Relaxed crystal structures

Sr2MgAs2 (Cmc21), relaxed in HSEsol:
{"group": "Cmc2_1", "cell": {"a": 4.412, "b": 16.662, "c": 7.636}, "sites": [["Sr", "4a", 0, 0.0365, 0], ["Sr", "4a", 0, 0.2038, 0.3361], ["Mg", "4a", 0, 0.4052, 0.1501], ["As", "4a", 0, 0.1715, 0.7335], ["As", "4a", 0, 0.4399, 0.7969]]}

MgBe2As2 (P-3m1), relaxed in HSEsol:
{"group": "P-3m1", "cell": {"a": 3.755, "c": 6.375}, "sites": [["Mg", "1a", 0, 0, 0], ["Be", "2d", "1/3", "2/3", 0.6261], ["As", "2d", "1/3", "2/3", 0.2641]]}

Li2HfAs2 (P-3m1), relaxed in HSEsol:
{"group": "P-3m1", "cell": {"a": 3.919, "c": 6.726}, "sites": [["Hf", "1a", 0, 0, 0], ["Li", "2d", "1/3", "2/3", 0.6235], ["As", "2d", "1/3", "2/3", 0.2258]]}

Li3TaZn2As4 (I-42m), relaxed in HSEsol:
{"group": "I-42m", "cell": {"a": 5.824, "c": 11.689}, "sites": [["Ta", "2a", 0, 0, 0], ["Li", "2b", 0, 0, 0.5], ["Zn", "4d", 0, 0.5, 0.25], ["Li", "4e", 0, 0, 0.2608], ["As", "8i", 0.2391, 0.2391, 0.1244]]}

Li3TaZn2As4 (P-42m), no spin, relaxed in HSEsol:
{"group": "P-42m", "cell": {"a": 5.785, "c": 6.249}, "sites": [["Ta", "1a", 0, 0, 0], ["Zn", "2e", 0.5, 0, 0], ["Li", "1c", 0, 0, 0.5], ["Li", "1d", 0.5, 0.5, 0], ["Li", "1b", 0.5, 0.5, 0.5], ["As", "4n", 0.2412, 0.2412, 0.2356]]}

Mg2TaCu3As4 (P-42m), relaxed in HSEsol:
{"group": "P-42m", "cell": {"a": 5.876, "c": 5.835}, "sites": [["Ta", "1a", 0, 0, 0], ["Cu", "2e", 0.5, 0, 0], ["Cu", "1c", 0, 0, 0.5], ["Mg", "2f", 0.5, 0, 0.5], ["As", "4n", 0.2471, 0.2471, 0.2298]]}

MgZn2As2 (P-3m1), relaxed in HSEsol:
{"group": "P-3m1", "cell": {"a": 4.035, "c": 6.631}, "sites": [["Mg", "1a", 0, 0, 0], ["Zn", "2d", "1/3", "2/3", 0.628], ["As", "2d", "1/3", "2/3", 0.2388]]}

MgZn2As2 (P42/nmc), no spin, relaxed in HSEsol:
{"group": "P4_2/nmc", "origin": 1, "cell": {"a": 8.454, "c": 11.716}, "sites": [["Zn", "8g", 0, 0.2274, 0.1103], ["Zn", "8g", 0, 0.2746, 0.381], ["Mg", "8g", 0, 0.2452, 0.6409], ["As", "4c", 0, 0, 0.2398], ["As", "4d", 0, 0.5, 0.2491], ["As", "8f", 0.2517, 0.2517, 0]]}

LiZnGaAs2 (Fdd2), relaxed in r2SCAN:
{"group": "Fdd2", "cell": {"a": 8.221, "b": 8.189, "c": 11.556}, "sites": [["Zn", "8a", 0, 0, 0], ["Ga", "8a", 0, 0, 0.4986], ["Li", "8a", 0, 0, 0.2466], ["As", "16b", 0.2544, 1.0017, 0.1242]]}

LiZnGaAs2 (P-4m2), relaxed in r2SCAN:
{"group": "P-4m2", "cell": {"a": 4.068, "c": 5.86}, "sites": [["Ga", "1a", 0, 0, 0], ["Zn", "1c", 0.5, 0.5, 0.5], ["Li", "1d", 0, 0, 0.5], ["As", "2g", 0, 0.5, 0.2455]]}

LiZnAlAs2 (P-4m2), relaxed in HSEsol:
{"group": "P-4m2", "cell": {"a": 4.093, "c": 5.715}, "sites": [["Al", "1a", 0, 0, 0], ["Zn", "1c", 0.5, 0.5, 0.5], ["Li", "1b", 0.5, 0.5, 0], ["As", "2g", 0, 0.5, 0.2527]]}

Li2ThAs2 (P-3m1), relaxed in r2SCAN:
{"group": "P-3m1", "cell": {"a": 4.306, "c": 6.973}, "sites": [["Th", "1a", 0, 0, 0], ["Li", "2d", "1/3", "2/3", 0.62], ["As", "2d", "1/3", "2/3", 0.238]]}

LiThAgAs2 (P3m1), relaxed in r2SCAN:
{"group": "P3m1", "cell": {"a": 4.339, "c": 6.897}, "sites": [["Th", "1a", 0, 0, 0], ["Li", "1b", "1/3", "2/3", 0.6142], ["Ag", "1c", "2/3", "1/3", 0.3684], ["As", "1b", "1/3", "2/3", 0.2322], ["As", "1c", "2/3", "1/3", 0.7592]]}

LiThAgAs2 (P3m1), relaxed in HSEsol:
{"group": "P3m1", "cell": {"a": 4.295, "c": 6.811}, "sites": [["Th", "1a", 0, 0, 0], ["Li", "1b", "1/3", "2/3", 0.6161], ["Ag", "1c", "2/3", "1/3", 0.3652], ["As", "1b", "1/3", "2/3", 0.2324], ["As", "1c", "2/3", "1/3", 0.7572]]}

LiThAgAsP (P3m1), no spin, relaxed in HSEsol:
{"group": "P3m1", "cell": {"a": 4.22, "c": 6.755}, "sites": [["Th", "1a", 0, 0, 0], ["Li", "1b", "1/3", "2/3", 0.6056], ["Ag", "1c", "2/3", "1/3", 0.3535], ["P", "1b", "1/3", "2/3", 0.2267], ["As", "1c", "2/3", "1/3", 0.749]]}

NaThAgAs2 (P3m1), relaxed in r2SCAN:
{"group": "P3m1", "cell": {"a": 4.412, "c": 7.434}, "sites": [["Th", "1a", 0, 0, 0], ["Na", "1b", "1/3", "2/3", 0.6036], ["Ag", "1c", "2/3", "1/3", 0.3199], ["As", "1b", "1/3", "2/3", 0.2194], ["As", "1c", "2/3", "1/3", 0.7894]]}

NaThAgAs2 (P-3m1), relaxed in HSEsol:
{"group": "P-3m1", "cell": {"a": 4.376, "c": 14.363}, "sites": [["Th", "2c", 0, 0, 0.2332], ["Na", "2d", "1/3", "2/3", 0.5643], ["Ag", "2d", "1/3", "2/3", 0.0642], ["As", "2d", "1/3", "2/3", 0.875], ["As", "2d", "1/3", "2/3", 0.3444]]}
